Relaxed structures: Fm-3m Pt(100) on Im-3m W(100)

5 cells of Pt(100) on 4 of W(100), with [031] along [001]; the film is strained by +1.5% and +1.5% in the plane and −2.5% along its normal. The learned potential PET-MAD placed the film on the substrate, for up to three pairs of terminations. DFT then relaxed up to 6 Å on each side of the interface, with the rest of the substrate held and the rest of the film rigid, and the same atoms of each slab alone.

The interface (Pt30W32), relaxed in r2SCAN+rVV10:
62
Lattice="6.3177 0 0 0 6.3177 0 0 0 35.84" pbc="T T F"
W 1.586 1.579 6.632
W 4.745 1.579 6.632
W 1.586 4.738 6.632
W 4.745 4.738 6.632
W 0.002 0.001 8.027
W 3.161 0.001 8.027
W 0.002 3.159 8.027
W 3.161 3.159 8.027
W 1.58 1.579 9.677
W 4.739 1.579 9.677
W 1.58 4.738 9.677
W 4.739 4.738 9.677
W 0 0 11.221
W 3.159 0 11.221
W 0 3.159 11.221
W 3.159 3.159 11.221
W 1.58 1.578 12.819
W 4.739 1.579 12.811
W 1.58 4.737 12.811
W 4.739 4.738 12.808
W 3.159 0.013 14.374
W 0.001 3.142 14.372
W 3.144 3.157 14.373
W 0.016 6.316 14.372
W 4.739 4.735 15.937
W 1.582 1.577 16.032
W 4.74 1.575 15.954
W 1.58 4.736 15.954
W 3.292 0.031 17.527
W 6.194 3.121 17.518
W 3.126 3.288 17.526
W 0.036 6.19 17.519
Pt 1.579 1.566 19.054
Pt 5.237 0.308 19.673
Pt 4.266 2.79 19.66
Pt 0.354 4.229 19.667
Pt 2.836 5.199 19.666
Pt 3.42 0.953 21.581
Pt 6.079 2.152 21.58
Pt 2.193 3.381 21.579
Pt 4.751 4.706 21.619
Pt 0.993 6.04 21.582
Pt 5.38 0.289 23.506
Pt 4.122 2.812 23.508
Pt 0.331 4.08 23.507
Pt 2.854 5.338 23.507
Pt 1.592 1.55 23.559
Pt 3.488 0.918 25.412
Pt 6.015 2.182 25.412
Pt 2.225 3.445 25.412
Pt 4.752 4.709 25.412
Pt 0.961 5.972 25.412
Pt 5.385 0.286 27.324
Pt 1.594 1.55 27.324
Pt 4.121 2.813 27.324
Pt 0.331 4.077 27.324
Pt 2.858 5.34 27.324
Pt 3.489 0.919 29.188
Pt 6.016 2.183 29.188
Pt 2.225 3.446 29.188
Pt 4.752 4.71 29.188
Pt 0.961 5.973 29.188

The strained slab of Fm-3m Pt(100) alone (Pt30), relaxed in r2SCAN+rVV10:
30
Lattice="6.3177 0 0 0 6.3177 0 0 0 23.04" pbc="T T F"
Pt 5.392 0.269 6.812
Pt 1.601 1.532 6.812
Pt 4.128 2.795 6.812
Pt 0.338 4.059 6.812
Pt 2.864 5.323 6.812
Pt 3.496 0.9 8.672
Pt 6.024 2.163 8.672
Pt 2.233 3.427 8.672
Pt 4.76 4.691 8.671
Pt 0.969 5.954 8.672
Pt 5.391 0.268 10.569
Pt 1.601 1.532 10.569
Pt 4.128 2.795 10.569
Pt 0.337 4.059 10.569
Pt 2.864 5.322 10.569
Pt 3.496 0.9 12.474
Pt 6.023 2.163 12.474
Pt 2.232 3.427 12.474
Pt 4.76 4.69 12.474
Pt 0.969 5.954 12.474
Pt 5.393 0.267 14.386
Pt 1.602 1.531 14.386
Pt 4.129 2.795 14.386
Pt 0.338 4.058 14.386
Pt 2.865 5.322 14.386
Pt 3.496 0.901 16.25
Pt 6.023 2.164 16.25
Pt 2.233 3.428 16.25
Pt 4.76 4.691 16.25
Pt 0.969 5.955 16.25
